Relaxed structures from a DFT study of gaseous SiMe2(SH); name: dimethyl(sulfanyl)silicon

They can include metastable forms and fragments. An ion may have rearranged or come apart. Learned potentials proposed many of the starting structures.

The neutral form of SiMe2(SH) (2 C, 7 H, 1 S and 1 Si atoms, doublet), relaxed in ωB97X-D3(BJ):
11
pbc="F F F"
Si -0.155 -0.621 -0.296
C 0.038 -0.709 1.568
H -0.604 -1.482 1.995
H 1.073 -0.936 1.836
H -0.23 0.252 2.018
C 0.901 0.752 -1.028
H 0.638 1.705 -0.559
H 0.748 0.843 -2.105
H 1.961 0.554 -0.849
S -2.237 -0.233 -0.624
H -2.133 -0.124 -1.955

The cation of SiMe2(SH) (2 C, 7 H, 1 S and 1 Si atoms, charge +1, singlet), relaxed in ωB97X-D3(BJ):
11
pbc="F F F"
Si -0.346 -0.152 -0.076
C -0.022 -0.663 1.646
H -0.867 -1.198 2.081
H 0.863 -1.31 1.669
H 0.206 0.218 2.255
C 0.844 0.86 -1.022
H 1 1.809 -0.495
H 0.517 1.064 -2.041
H 1.811 0.344 -1.047
S -2.109 -0.776 -0.888
H -1.897 -0.196 -2.082

The anion of SiMe2(SH) (2 C, 7 H, 1 S and 1 Si atoms, charge -1, singlet), relaxed in ωB97X-D3(BJ):
11
pbc="F F F"
Si -0.21 0.874 0.778
C 1.243 -0.412 0.791
H 1.017 -1.298 0.181
H 2.154 0.053 0.391
H 1.459 -0.746 1.811
C -0.498 0.89 -1.141
H 0.328 1.419 -1.635
H -0.551 -0.124 -1.56
H -1.426 1.413 -1.392
S -1.881 -0.542 1.33
H -1.635 -1.527 0.446
